Relaxed point defects in PCuAg2S4 (I-42m)

Each is one defect in a periodic cell, named by the atoms that it adds and removes. Nearby atoms may have rearranged, and its site needn't be the most stable one. Unless it was free, the lattice is the bulk crystal's, which may come from another functional.

One interstitial Cu atom (Ag24Cu13P12S48, charge +1), relaxed in r2SCAN:
97
Lattice="0 10.3998 0 10.3998 5.1999 0 2.5999 -2.5999 -17.7247" pbc="T T T"
Cu 5.181 5.192 -17.68
Cu 10.414 10.422 -17.675
S 3.799 -1.36 -16.574
S 6.569 1.407 -16.571
S 9.029 3.799 -16.574
S 11.79 6.569 -16.581
S 3.777 3.786 -16.511
S 6.639 6.644 -16.519
S 8.964 8.962 -16.521
S 11.821 11.827 -16.507
Ag 2.595 0.011 -14.775
Ag 5.222 2.601 -14.773
Ag 10.355 2.596 -14.77
Ag 7.811 4.974 -14.754
Ag 4.95 7.784 -14.773
Cu 7.782 7.806 -14.764
Ag 10.623 7.799 -14.762
Ag 7.803 10.618 -14.763
Ag 2.606 5.211 -14.749
S 3.783 1.422 -13.025
S 6.563 3.795 -12.957
S 11.826 3.769 -13.033
S 8.969 6.634 -13.006
S 6.63 8.959 -13.002
S 11.794 9.039 -12.954
S 9.041 11.789 -12.954
S 3.82 6.557 -12.945
Cu 5.189 0.024 -11.833
P 2.595 2.595 -11.798
P 7.803 2.594 -11.799
Cu 10.421 5.163 -11.845
P 2.609 7.8 -11.798
Cu 5.213 5.193 -11.693
P 7.801 7.796 -11.704
Cu 10.397 10.38 -11.695
S 6.612 1.388 -10.619
S 3.783 3.758 -10.57
S 8.995 3.805 -10.625
S 11.784 6.586 -10.632
S 3.813 9.014 -10.628
S 11.814 11.838 -10.576
S 6.617 6.611 -10.516
S 8.985 8.978 -10.514
Ag 2.599 0.007 -8.87
Ag 5.209 2.549 -8.857
Ag 2.602 5.211 -8.863
Ag 10.397 13.051 -8.854
Ag 7.826 5.131 -8.817
Ag 5.139 7.836 -8.835
Ag 10.469 7.764 -8.826
Ag 7.773 10.452 -8.813
S 4.01 1.176 -7.115
S 1.206 4.029 -7.117
S 6.369 3.985 -7.117
S 4.012 6.378 -7.116
S 9.215 6.382 -7.124
S 1.2 9.221 -7.114
S 6.382 9.208 -7.112
S 9.234 11.604 -7.123
Cu 2.6 2.587 -5.954
Cu 7.797 7.784 -5.956
Cu 7.804 12.986 -5.952
P 5.197 5.188 -5.908
P 10.399 5.199 -5.903
Cu 2.593 7.784 -5.95
P 5.197 10.393 -5.893
P 10.409 10.406 -5.905
S 1.193 1.218 -4.729
S 3.971 4.004 -4.729
S 9.198 3.986 -4.731
S 1.196 6.416 -4.714
S 6.424 6.376 -4.735
S 3.984 9.186 -4.727
S 9.199 9.187 -4.749
S 6.41 11.597 -4.724
Ag 5.222 2.654 -3.004
Ag 7.784 5.148 -2.963
Ag 2.627 5.251 -2.965
Ag 5.189 7.745 -3.011
Ag 10.395 7.821 -2.963
Ag 2.543 10.375 -2.999
Ag 7.877 10.422 -2.997
Ag 10.397 13.017 -2.94
S 6.396 9.209 -1.278
S 4.004 11.597 -1.275
S 1.197 4.035 -1.224
S 6.394 3.979 -1.178
S 4.003 6.432 -1.179
S 9.209 6.374 -1.234
S 1.222 9.197 -1.178
S 9.178 11.62 -1.177
Cu 2.603 2.596 -0.063
Cu 7.794 7.798 -0.075
P 5.201 10.403 -0.108
P 5.196 5.203 -0.021
P 10.401 5.203 -0.016
P 10.395 10.408 -0.016

One interstitial P atom (Ag24Cu12P13S48, charge +3), loosely relaxed in r2SCAN:
97
Lattice="0 10.3998 0 10.3998 5.1999 0 2.5999 -2.5999 -17.7247" pbc="T T T"
Cu 5.203 5.167 -17.67
S 11.619 6.762 -16.702
S 8.907 9.033 -16.686
S 6.638 1.316 -16.573
S 9.025 3.727 -16.552
S 3.781 3.758 -16.564
S 11.81 11.881 -16.571
S 3.699 -1.23 -16.524
S 6.553 6.608 -16.518
P 10.782 8.508 -15.857
Ag 7.571 4.889 -14.909
Ag 2.421 0.262 -14.776
Ag 5.334 2.553 -14.811
Ag 2.651 5.346 -14.816
Ag 4.994 7.849 -14.828
Ag 10.449 2.595 -14.734
Ag 7.795 10.441 -14.706
Ag 10.603 7.388 -13.714
S 6.577 8.954 -13.062
S 3.829 1.433 -12.995
S 11.827 3.834 -13.025
S 8.665 6.35 -12.958
S 3.842 6.594 -12.966
S 9.047 11.803 -13.002
S 6.542 3.761 -12.937
S 12.034 9.123 -12.846
Cu 10.387 5.244 -11.853
Cu 5.234 10.396 -11.875
P 7.825 2.578 -11.8
P 2.623 7.829 -11.814
P 7.707 7.795 -11.767
Cu 10.459 10.42 -11.775
P 2.737 2.612 -11.67
Cu 5.208 5.202 -11.678
S 9.001 8.955 -10.661
S 6.67 1.336 -10.628
S 9.011 3.775 -10.6
S 11.842 6.62 -10.579
S 3.806 9.037 -10.64
S 11.832 11.858 -10.588
S 6.527 6.667 -10.508
S 3.922 3.749 -10.442
Ag 7.81 5.208 -8.899
Ag 2.626 5.25 -8.87
Ag 10.423 7.848 -8.868
Ag 2.595 -0.041 -8.839
Ag 5.378 2.438 -8.806
Ag 5.094 7.885 -8.814
Ag 7.833 10.348 -8.84
Ag 10.393 13.014 -8.843
S 9.225 6.406 -7.179
S 4.022 1.169 -7.129
S 6.423 4.021 -7.147
S 1.206 4.052 -7.146
S 4.017 6.389 -7.096
S 1.196 9.196 -7.111
S 6.391 9.2 -7.102
S 9.209 11.599 -7.124
Cu 2.616 2.621 -6.007
P 10.394 5.221 -5.957
Cu 7.836 7.798 -5.969
Cu 7.78 12.975 -5.959
P 5.234 5.189 -5.936
Cu 2.618 7.8 -5.912
P 5.198 10.391 -5.902
P 10.412 10.416 -5.927
S 1.213 1.244 -4.806
S 4.031 3.959 -4.775
S 9.163 4.041 -4.785
S 6.458 6.383 -4.764
S 9.203 9.203 -4.759
S 1.197 6.42 -4.718
S 3.993 9.208 -4.7
S 6.4 11.602 -4.726
Ag 2.764 5.291 -3.087
Ag 5.112 7.606 -3.066
Ag 10.41 7.797 -3.05
Ag 10.516 13.266 -3.064
Ag 5.223 2.625 -2.993
Ag 7.82 5.218 -2.963
Ag 2.434 10.364 -3.045
Ag 7.805 10.392 -3.019
S 9.281 11.673 -1.407
S 1.267 4.039 -1.333
S 6.322 9.148 -1.332
S 3.957 11.558 -1.271
S 6.437 3.956 -1.232
S 4.006 6.364 -1.176
S 9.198 6.499 -1.244
S 1.217 9.266 -1.138
P 0.123 5.312 -0.261
P 5.053 10.242 -0.178
Cu 7.677 7.781 -0.066
Cu 2.585 2.591 -0.047
P 5.231 5.143 -0.032
P 10.385 5.307 -0.027
Cu 7.913 12.945 -0.007

One interstitial P atom (Ag24Cu12P13S48, charge +1), relaxed in r2SCAN:
97
Lattice="0 10.3998 0 10.3998 5.1999 0 2.5999 -2.5999 -17.7247" pbc="T T T"
Cu 5.299 -0.054 -17.675
P 7.871 2.469 -17.716
P 2.66 7.769 -17.722
Cu 5.249 5.11 -17.597
S 11.898 6.49 -16.713
S 9.112 3.674 -16.582
S 9.139 8.874 -16.64
S 11.826 11.775 -16.551
S 3.833 -1.418 -16.511
S 3.808 3.728 -16.478
S 6.643 6.59 -16.509
S 6.779 1.219 -16.447
Ag 11.235 8.115 -15.026
Ag 5.501 2.693 -14.884
Ag 7.63 4.868 -14.947
Ag 2.669 0.095 -14.759
Ag 7.713 9.585 -14.767
Ag 10.396 2.465 -14.705
Ag 2.561 5.261 -14.729
Ag 5.237 7.804 -14.746
S 9.52 6.058 -13.696
P 9.039 7.936 -13.264
S 11.889 3.75 -13.082
S 8.815 11.794 -13.055
S 3.751 1.614 -13.037
S 6.521 3.927 -12.951
S 3.828 6.585 -12.953
S 11.721 9.167 -12.851
S 6.261 9.202 -12.792
Cu 10.542 5.132 -11.867
P 2.569 2.695 -11.761
P 7.771 2.678 -11.837
P 2.602 7.8 -11.794
Cu 4.937 0.244 -11.678
Cu 5.14 5.254 -11.672
Cu 10.177 10.524 -11.684
P 7.576 8.097 -11.596
S 9.001 3.894 -10.679
S 6.546 1.564 -10.597
S 11.724 6.663 -10.629
S 11.751 11.876 -10.594
S 3.744 3.813 -10.492
S 6.607 6.654 -10.519
S 3.702 9.046 -10.541
S 8.799 9.214 -10.348
Ag 10.39 7.871 -8.865
Ag 10.354 13.151 -8.871
Ag 2.452 0.079 -8.822
Ag 5.179 2.585 -8.754
Ag 7.876 5.193 -8.833
Ag 2.517 5.296 -8.836
Ag 5.085 7.832 -8.822
Ag 7.574 10.752 -8.668
S 3.964 1.18 -7.083
S 1.173 4.051 -7.103
S 6.397 4.058 -7.13
S 3.98 6.402 -7.084
S 9.222 6.437 -7.108
S 1.172 9.228 -7.067
S 6.348 9.227 -7.11
S 9.265 11.682 -7.076
Cu 7.795 7.849 -5.953
Cu 2.573 2.636 -5.942
Cu 7.777 2.641 -5.946
P 5.2 5.22 -5.902
P 10.383 5.24 -5.877
Cu 2.598 7.834 -5.884
P 5.175 10.405 -5.87
P 10.401 10.44 -5.874
S 1.189 1.248 -4.707
S 4.03 3.979 -4.735
S 9.165 4.049 -4.706
S 1.217 6.418 -4.68
S 6.414 6.43 -4.741
S 3.998 9.205 -4.668
S 9.184 9.227 -4.718
S 6.416 11.607 -4.729
Ag 5.194 2.536 -2.958
Ag 2.712 5.232 -3.007
Ag 5.146 7.66 -2.951
Ag 2.476 10.347 -2.976
Ag 10.474 13.151 -2.989
Ag 7.732 5.228 -2.941
Ag 10.444 7.914 -2.946
Ag 7.793 10.398 -2.938
S 9.306 6.337 -1.26
S 6.404 9.102 -1.269
S 9.335 11.56 -1.276
S 6.445 3.901 -1.231
S 1.375 3.974 -1.226
S 4.015 11.501 -1.219
S 4.036 6.302 -1.103
S 1.281 9.136 -1.123
P 0.118 5.144 -0.089
Cu 7.823 7.689 -0.133
P 5.247 10.32 -0.068
Cu 7.915 12.927 -0.061

One interstitial P atom (Ag24Cu12P13S48, charge +2, atomic moments summing to 0.8 μB), loosely relaxed in r2SCAN:
97
Lattice="0 10.3998 0 10.3998 5.1999 0 2.5999 -2.5999 -17.7247" pbc="T T T"
Cu 5.207 5.186 -17.668
S 8.915 9.051 -16.765
S 11.637 6.767 -16.737
S 6.639 1.327 -16.571
S 3.795 3.763 -16.577
S 11.819 11.875 -16.565
S 3.7 -1.223 -16.509
S 9.023 3.736 -16.542
S 6.563 6.612 -16.505
P 10.746 8.455 -15.855
Ag 7.583 4.9 -14.886
Ag 2.41 0.303 -14.782
Ag 5.321 2.556 -14.81
Ag 2.633 5.297 -14.815
Ag 5.009 7.853 -14.818
Ag 10.46 2.585 -14.734
Ag 7.81 10.403 -14.734
Ag 10.585 7.348 -13.723
S 6.583 8.955 -13.056
S 3.823 1.436 -12.993
S 11.826 3.843 -13.029
S 3.83 6.588 -12.973
S 9.033 11.794 -13.017
S 6.534 3.755 -12.934
S 8.652 6.332 -12.901
S 12.011 9.118 -12.838
Cu 5.233 10.398 -11.879
P 7.818 2.568 -11.803
Cu 10.411 5.237 -11.821
P 2.618 7.828 -11.82
P 7.697 7.785 -11.75
Cu 10.43 10.42 -11.775
P 2.724 2.623 -11.674
Cu 5.203 5.205 -11.678
S 3.805 9.039 -10.652
S 8.996 8.955 -10.651
S 6.66 1.33 -10.631
S 9.013 3.752 -10.604
S 11.845 6.623 -10.568
S 11.82 11.864 -10.598
S 6.5 6.678 -10.486
S 3.921 3.744 -10.441
Ag 7.819 5.203 -8.925
Ag 2.614 5.253 -8.887
Ag 10.427 7.853 -8.863
Ag 2.606 -0.044 -8.846
Ag 5.372 2.432 -8.799
Ag 5.073 7.916 -8.795
Ag 7.846 10.356 -8.845
Ag 10.393 13.006 -8.835
S 6.428 4.027 -7.159
S 9.223 6.4 -7.186
S 4.014 1.17 -7.123
S 1.207 4.059 -7.141
S 4.013 6.378 -7.105
S 1.195 9.203 -7.117
S 6.395 9.213 -7.104
S 9.21 11.595 -7.119
Cu 2.614 2.628 -6.003
Cu 7.779 2.582 -5.965
P 10.395 5.224 -5.958
Cu 7.838 7.802 -5.98
P 5.236 5.187 -5.941
Cu 2.616 7.797 -5.924
P 5.198 10.394 -5.9
P 10.412 10.418 -5.914
S 1.206 1.246 -4.801
S 4.046 3.954 -4.771
S 9.161 4.042 -4.785
S 6.459 6.387 -4.772
S 9.198 9.204 -4.752
S 1.202 6.423 -4.712
S 3.995 9.198 -4.707
S 6.397 11.61 -4.727
Ag 2.783 5.287 -3.089
Ag 5.125 7.606 -3.061
Ag 2.432 10.345 -3.057
Ag 10.52 13.284 -3.064
Ag 5.229 2.614 -2.958
Ag 7.826 5.23 -2.962
Ag 10.407 7.807 -3.037
Ag 7.78 10.397 -3.01
S 9.309 11.668 -1.432
S 1.288 4.033 -1.338
S 6.314 9.147 -1.324
S 3.929 11.552 -1.274
S 6.447 3.981 -1.225
S 4.002 6.378 -1.168
S 9.206 6.497 -1.23
S 1.22 9.274 -1.131
P 0.138 5.307 -0.266
P 5.053 10.261 -0.167
Cu 7.671 7.776 -0.069
Cu 2.588 2.595 -0.039
P 5.232 5.156 -0.032
P 10.393 5.309 -0.013
Cu 7.987 12.938 -0.047

S in place of one Ag atom (Ag23Cu12P12S49, charge +1), loosely relaxed in r2SCAN:
96
Lattice="0 10.3998 0 10.3998 5.1999 0 2.5999 -2.5999 -17.7247" pbc="T T T"
S 3.681 -1.357 -16.562
S 6.586 1.397 -16.559
S 3.817 3.799 -16.555
S 9.011 3.821 -16.56
S 11.924 6.56 -16.556
S 6.599 6.601 -16.547
S 8.994 9.011 -16.542
S 11.787 11.798 -16.55
Ag 10.438 7.737 -14.912
Ag 5.164 7.871 -14.904
Ag 5.118 2.518 -14.794
Ag 10.449 2.661 -14.804
Ag 2.603 5.189 -14.813
Ag 7.784 5.168 -14.796
Ag 7.812 10.448 -14.793
S 2.608 -0.008 -13.949
S 6.551 3.735 -13.064
S 9 6.627 -13.081
S 6.597 8.987 -13.071
S 9.055 11.859 -13.05
S 3.836 6.605 -13.029
S 11.763 8.995 -13.025
S 11.814 3.905 -12.854
S 3.791 1.292 -12.846
P 7.798 7.802 -11.871
P 7.803 2.604 -11.845
Cu 5.241 5.188 -11.843
Cu 10.365 10.403 -11.822
P 2.461 2.693 -11.712
Cu 10.287 5.308 -11.738
P 2.741 7.703 -11.709
Cu 5.317 10.302 -11.715
S 6.628 6.594 -10.656
S 6.635 1.417 -10.61
S 3.801 3.789 -10.625
S 8.972 3.797 -10.618
S 8.966 9.003 -10.65
S 11.801 11.81 -10.62
S 11.754 6.648 -10.522
S 3.85 8.947 -10.518
Ag 5.239 2.609 -8.852
Ag 7.787 5.222 -8.856
Ag 7.808 10.388 -8.857
Ag 10.349 12.998 -8.857
Ag 2.597 -0.004 -8.839
Ag 2.599 5.198 -8.841
Ag 5.353 7.73 -8.811
Ag 10.251 7.858 -8.818
S 4.023 1.194 -7.14
S 1.179 3.996 -7.136
S 6.398 4.016 -7.119
S 4.022 6.396 -7.135
S 9.187 6.374 -7.104
S 1.173 9.204 -7.141
S 6.41 9.231 -7.103
S 9.209 11.576 -7.124
Cu 2.593 2.583 -5.963
Cu 2.602 7.805 -5.968
Cu 7.797 12.981 -5.953
P 5.198 5.2 -5.902
P 10.395 5.189 -5.901
Cu 7.797 7.797 -5.932
P 5.2 10.409 -5.899
P 10.406 10.393 -5.902
S 1.225 6.395 -4.752
S 1.209 1.188 -4.738
S 3.986 3.991 -4.749
S 9.19 3.983 -4.738
S 6.384 6.409 -4.72
S 3.985 9.205 -4.742
S 9.205 9.195 -4.723
S 6.391 11.615 -4.719
Ag 5.177 2.618 -2.952
Ag 2.637 5.205 -2.973
Ag 7.781 5.184 -2.985
Ag 10.416 7.78 -2.961
Ag 5.201 7.86 -2.954
Ag 2.6 10.392 -2.955
Ag 7.802 10.412 -2.973
Ag 10.403 12.975 -3.001
S 1.21 4.032 -1.252
S 6.39 4.003 -1.203
S 4.015 6.413 -1.21
S 9.187 6.368 -1.249
S 1.183 9.18 -1.233
S 6.417 9.219 -1.195
S 3.991 11.597 -1.201
S 9.208 11.617 -1.227
P 0.008 0.001 -0.041
Cu 2.552 2.583 -0.025
P 5.199 5.207 -0.017
Cu 2.594 7.806 -0.027
Cu 7.854 7.826 -0.019
P 5.199 10.406 -0.014
P 10.392 10.397 -0.043
Cu 7.801 12.997 -0.021

S in place of one Cu atom (Ag24Cu11P12S49, charge +1), relaxed in r2SCAN:
96
Lattice="0 10.3998 0 10.3998 5.1999 0 2.5999 -2.5999 -17.7247" pbc="T T T"
P 12.95 2.706 -17.712
P 7.939 2.399 -17.56
Cu 10.217 5.208 -17.603
S 3.881 3.361 -16.607
S 6.633 6.768 -16.599
S 9.123 9.102 -16.634
S 3.758 -1.37 -16.461
S 6.619 1.223 -16.469
S 11.69 6.646 -16.52
S 11.834 11.758 -16.548
S 8.871 3.766 -16.375
Ag 2.507 0.015 -14.777
Ag 10.532 2.558 -14.776
Ag 2.629 5.303 -14.776
Ag 5.298 7.795 -14.752
Ag 7.754 5.591 -14.75
Ag 10.163 7.926 -14.706
Ag 7.929 10.333 -14.686
Ag 5.696 2.281 -14.46
S 3.8 1.404 -13.061
S 11.857 9.024 -13.086
S 11.804 3.824 -12.972
S 6.741 3.928 -12.969
S 3.866 6.645 -13.004
S 6.645 9.03 -12.964
S 9.064 11.855 -12.971
S 9.063 6.62 -12.886
Cu 5.225 0.062 -11.818
P 2.652 2.643 -11.848
P 7.875 2.659 -11.77
Cu 5.269 5.256 -11.782
P 2.645 7.83 -11.814
Cu 10.471 10.399 -11.827
Cu 10.467 5.205 -11.695
P 7.837 7.85 -11.746
S 3.853 3.822 -10.651
S 6.618 1.48 -10.616
S 11.861 6.687 -10.612
S 3.829 9.031 -10.618
S 9.039 9.056 -10.578
S 11.878 11.805 -10.623
S 9.054 3.807 -10.521
S 6.627 6.681 -10.549
Ag 2.65 0.05 -8.888
Ag 2.641 5.167 -8.872
Ag 7.797 5.224 -8.851
Ag 10.44 7.84 -8.854
Ag 7.701 10.379 -8.883
Ag 10.498 12.934 -8.853
Ag 5.184 2.61 -8.844
Ag 5.11 7.81 -8.824
S 1.186 9.274 -7.165
S 9.161 11.603 -7.195
S 3.985 1.227 -7.094
S 1.181 4.066 -7.1
S 6.34 4.079 -7.118
S 3.953 6.403 -7.077
S 9.187 6.456 -7.138
S 6.332 9.225 -7.113
Cu 7.733 2.597 -6.035
P 10.38 5.242 -5.963
Cu 2.585 2.651 -5.901
P 5.16 5.235 -5.874
Cu 7.729 7.804 -5.926
Cu 2.569 7.86 -5.944
P 5.167 10.422 -5.892
P 10.332 10.45 -5.943
S 9.134 4.019 -4.836
S 1.078 6.526 -4.762
S 9.132 9.247 -4.759
S 1.185 1.204 -4.74
S 4.003 4.005 -4.665
S 6.343 6.444 -4.651
S 3.989 9.198 -4.695
S 6.398 11.633 -4.747
Ag 2.097 4.885 -3.255
Ag 10.226 7.68 -3.06
Ag 8.031 5.36 -3.032
Ag 2.591 10.372 -2.961
Ag 7.669 10.364 -2.968
Ag 10.417 13.336 -2.972
Ag 5.293 2.639 -2.94
Ag 5.052 7.689 -2.817
S 9.302 11.544 -1.361
S 1.145 3.79 -1.279
S 4.04 11.658 -1.252
S 6.53 4.042 -1.193
S 3.936 5.85 -1.22
S 6.335 9.173 -1.206
S 1.137 9.38 -1.151
S 9.056 6.506 -1.076
P 10.262 10.19 -0.177
S 2.568 6.967 -0.124
Cu 7.967 12.968 -0.137
Cu 2.581 2.499 0
P 5.237 10.504 -0.014

Ag in place of one S atom (Ag25Cu12P12S47, charge +1), loosely relaxed in r2SCAN:
96
Lattice="0 10.3998 0 10.3998 5.1999 0 2.5999 -2.5999 -17.7247" pbc="T T T"
P 2.631 2.577 -17.722
P 7.84 2.659 -17.714
P 7.755 7.814 -17.713
Ag 3.54 -0.663 -16.748
S 11.85 6.419 -16.574
S 6.403 6.666 -16.582
S 11.725 11.697 -16.589
S 6.662 1.459 -16.486
S 3.772 3.751 -16.499
S 8.968 3.852 -16.467
S 8.979 8.946 -16.501
Ag 10.421 2.49 -14.82
Ag 7.661 5.371 -14.808
Ag 10.488 7.709 -14.801
Ag 7.87 10.434 -14.753
Ag 5.292 2.65 -14.734
Ag 2.526 5.322 -14.75
Ag 5.49 7.744 -14.626
Ag 2.317 0.423 -14.445
S 11.786 3.785 -13.061
S 6.648 3.877 -12.972
S 8.989 6.644 -13.022
S 3.847 6.654 -13.038
S 11.819 9.018 -13.019
S 9.031 11.836 -12.977
S 3.92 1.505 -12.919
S 6.665 9.125 -12.923
Cu 10.433 5.246 -11.865
P 2.632 2.675 -11.775
P 7.844 2.656 -11.793
Cu 5.217 5.263 -11.78
P 2.642 7.853 -11.828
P 7.841 7.851 -11.776
Cu 10.435 10.417 -11.784
Cu 5.235 0.056 -11.697
S 6.663 1.485 -10.554
S 9.056 3.843 -10.608
S 3.789 3.882 -10.574
S 11.841 6.634 -10.631
S 6.63 6.672 -10.588
S 3.804 9.035 -10.602
S 9.056 9.002 -10.572
S 11.839 11.861 -10.649
Ag 2.541 -0.021 -8.852
Ag 5.199 2.665 -8.861
Ag 7.774 5.176 -8.887
Ag 7.821 10.401 -8.858
Ag 10.366 12.951 -8.862
Ag 2.529 5.265 -8.843
Ag 10.416 7.705 -8.845
Ag 5.234 7.87 -8.842
S 4.025 1.18 -7.17
S 4.015 6.414 -7.152
S 1.168 4.002 -7.145
S 6.396 4.025 -7.114
S 9.187 6.363 -7.126
S 1.173 9.169 -7.13
S 6.412 9.237 -7.095
S 9.217 11.574 -7.086
Cu 2.584 2.57 -6.04
P 5.183 5.216 -5.936
P 10.382 5.167 -5.932
Cu 2.578 7.758 -5.946
Cu 7.809 7.791 -5.935
P 5.182 10.409 -5.91
P 10.403 10.369 -5.891
Cu 7.774 12.962 -5.938
S 1.21 1.184 -4.789
S 3.958 3.985 -4.798
S 9.194 3.961 -4.749
S 1.254 6.315 -4.693
S 6.356 6.429 -4.738
S 3.958 9.212 -4.746
S 9.197 9.177 -4.697
S 6.341 11.643 -4.698
Ag 7.661 5.098 -3.081
Ag 10.251 7.565 -3.029
Ag 5.164 7.866 -2.977
Ag 2.42 10.276 -2.996
Ag 7.681 10.355 -3.007
Ag 10.395 12.903 -3.025
Ag 5.061 2.667 -2.941
Ag 2.667 5.029 -2.891
S 9.045 6.268 -1.301
S 1.122 3.839 -1.216
S 6.371 3.993 -1.171
S 4.004 6.41 -1.196
S 1.084 9.099 -1.249
S 6.342 9.197 -1.152
S 3.907 11.532 -1.246
S 9.183 11.467 -1.2
Cu 2.995 2.971 -0.396
P 10.33 5.159 -0.033
Cu 7.762 7.706 -0.04
Cu 2.506 7.75 -0.047
Cu 7.765 12.902 -0.033

Ag in place of one S atom (Ag25Cu12P12S47, charge -1), loosely relaxed in r2SCAN:
96
Lattice="0 10.3998 0 10.3998 5.1999 0 2.5999 -2.5999 -17.7247" pbc="T T T"
P 7.938 2.732 -17.715
P 7.768 7.801 -17.71
Cu 5.53 0.28 -17.643
Cu 5.144 5.223 -17.617
Ag 3.239 -0.622 -16.637
S 9.124 3.983 -16.56
S 11.827 6.509 -16.627
S 11.682 11.705 -16.603
S 3.76 3.724 -16.483
S 6.528 6.701 -16.451
S 9.039 8.934 -16.535
S 6.881 1.611 -16.394
Ag 5.488 8.855 -15.505
Ag 4.51 1.467 -15.363
Ag 10.417 2.578 -14.82
Ag 10.561 7.728 -14.782
Ag 7.745 5.168 -14.743
Ag 2.583 5.39 -14.737
Ag 7.901 10.29 -14.687
Ag 3.471 -0.612 -13.962
S 6.535 3.708 -13.051
S 11.773 3.763 -12.952
S 9.018 6.608 -13.031
S 3.861 6.695 -12.984
S 6.563 8.918 -12.999
S 11.814 9.053 -12.995
S 9.025 11.834 -13.001
S 3.93 1.64 -12.845
P 7.779 2.638 -11.843
Cu 5.202 5.184 -11.805
Cu 10.416 5.245 -11.792
P 2.587 7.746 -11.765
P 7.814 7.785 -11.813
Cu 5.216 10.369 -11.757
Cu 10.391 10.409 -11.79
P 2.61 2.699 -11.737
S 6.651 1.405 -10.589
S 9.005 3.805 -10.627
S 6.631 6.582 -10.607
S 11.817 6.651 -10.58
S 3.76 8.981 -10.553
S 9.011 8.981 -10.609
S 11.769 11.803 -10.554
S 3.744 3.926 -10.502
Ag 5.217 2.633 -8.927
Ag 7.799 5.161 -8.874
Ag 10.337 7.743 -8.855
Ag 5.274 7.823 -8.887
Ag 7.829 10.374 -8.87
Ag 2.57 0.02 -8.842
Ag 2.52 5.258 -8.761
Ag 10.296 12.99 -8.839
S 4.018 1.218 -7.155
S 1.123 3.987 -7.125
S 6.351 4.028 -7.129
S 4.012 6.445 -7.145
S 9.16 6.371 -7.107
S 1.151 9.204 -7.143
S 6.372 9.249 -7.105
S 9.174 11.566 -7.081
Cu 2.562 2.577 -5.989
Cu 2.549 7.788 -5.956
Cu 7.731 2.586 -5.944
P 5.163 5.229 -5.935
P 10.369 5.184 -5.914
Cu 7.774 7.821 -5.941
P 5.164 10.428 -5.904
P 10.377 10.381 -5.883
S 9.185 3.946 -4.761
S 3.94 4.011 -4.782
S 1.185 1.188 -4.749
S 1.231 6.34 -4.711
S 6.338 6.441 -4.748
S 3.92 9.244 -4.746
S 9.18 9.175 -4.697
S 6.33 11.642 -4.694
Ag 7.63 5.066 -3.123
Ag 5.045 7.808 -2.997
Ag 7.762 10.419 -2.998
Ag 10.526 13.049 -3.021
Ag 5.033 2.664 -2.934
Ag 2.727 5.142 -2.882
Ag 10.424 7.795 -2.943
Ag 2.506 10.382 -2.916
S 9.024 6.299 -1.457
S 6.304 9.248 -1.259
S 9.237 11.566 -1.276
S 1.265 3.94 -1.174
S 6.379 4.005 -1.223
S 1.148 9.169 -1.187
S 4.009 6.471 -1.133
S 3.919 11.642 -1.132
Cu 7.812 7.834 -0.201
P 10.241 5.22 -0.072
Cu 7.756 12.92 -0.066
P 10.392 10.407 -0.038

Cu in place of one S atom (Ag24Cu13P12S47, charge +1), loosely relaxed in r2SCAN:
96
Lattice="0 10.3998 0 10.3998 5.1999 0 2.5999 -2.5999 -17.7247" pbc="T T T"
P 7.82 2.647 -17.701
P 2.607 2.654 -17.722
P 7.778 7.824 -17.703
Cu 10.389 10.351 -17.708
Cu 2.848 -0.414 -17.287
S 11.828 6.459 -16.558
S 6.432 6.669 -16.576
S 11.749 11.79 -16.583
S 6.644 1.455 -16.47
S 3.773 3.791 -16.5
S 8.977 3.864 -16.5
S 9.042 8.926 -16.489
Ag 10.4 2.532 -14.807
Ag 2.525 5.333 -14.765
Ag 7.688 5.33 -14.803
Ag 7.92 10.415 -14.782
Ag 5.246 2.652 -14.742
Ag 10.489 7.655 -14.708
Ag 2.393 0.294 -14.545
Ag 5.662 7.553 -14.478
S 3.896 1.462 -12.952
S 6.645 3.842 -12.981
S 11.809 3.785 -13.039
S 3.841 6.623 -13.03
S 8.999 6.594 -12.961
S 11.83 9.018 -13.017
S 9.041 11.826 -12.978
S 6.711 9.125 -12.907
P 2.644 2.647 -11.792
P 7.843 2.633 -11.791
Cu 5.245 5.246 -11.79
Cu 10.46 5.209 -11.797
P 2.651 7.835 -11.821
Cu 10.444 10.412 -11.779
Cu 5.238 0.046 -11.709
P 7.862 7.846 -11.746
S 6.656 1.462 -10.561
S 9.045 3.814 -10.59
S 3.806 3.852 -10.59
S 11.857 6.627 -10.616
S 6.632 6.662 -10.574
S 3.821 9.017 -10.603
S 11.855 11.843 -10.632
S 9.08 9.001 -10.547
Ag 2.578 -0.017 -8.852
Ag 5.193 2.641 -8.865
Ag 2.549 5.209 -8.854
Ag 7.79 5.178 -8.873
Ag 7.84 10.423 -8.85
Ag 10.398 12.949 -8.872
Ag 10.433 7.716 -8.83
Ag 5.213 7.829 -8.835
S 4.023 1.184 -7.155
S 3.987 6.396 -7.151
S 1.164 4.007 -7.117
S 6.376 4.027 -7.122
S 9.194 6.364 -7.122
S 1.184 9.17 -7.137
S 6.401 9.241 -7.117
S 9.233 11.587 -7.085
Cu 2.6 2.586 -6.01
Cu 7.761 2.572 -5.952
P 5.169 5.215 -5.934
P 10.394 5.165 -5.936
Cu 2.567 7.754 -5.929
Cu 7.803 7.804 -5.95
P 5.189 10.408 -5.911
P 10.404 10.386 -5.874
S 1.238 1.167 -4.79
S 3.966 3.984 -4.772
S 9.188 3.961 -4.766
S 6.338 6.448 -4.756
S 1.256 6.316 -4.654
S 3.973 9.199 -4.748
S 9.157 9.212 -4.703
S 6.362 11.631 -4.707
Ag 7.565 5.036 -3.134
Ag 10.223 7.569 -3.13
Ag 5.148 7.856 -2.951
Ag 2.497 10.291 -2.986
Ag 7.705 10.401 -2.958
Ag 10.482 13.045 -3.027
Ag 5.12 2.666 -2.941
Ag 2.642 4.971 -2.846
S 8.983 6.26 -1.412
S 3.973 6.385 -1.199
S 1.13 9.201 -1.207
S 6.354 9.209 -1.162
S 3.948 11.567 -1.216
S 9.223 11.566 -1.213
S 1.077 3.799 -1.146
S 6.365 3.986 -1.146
Cu 2.905 2.906 -0.288
Cu 7.788 7.699 -0.079
P 10.317 5.274 -0.047
Cu 2.517 7.77 -0.042
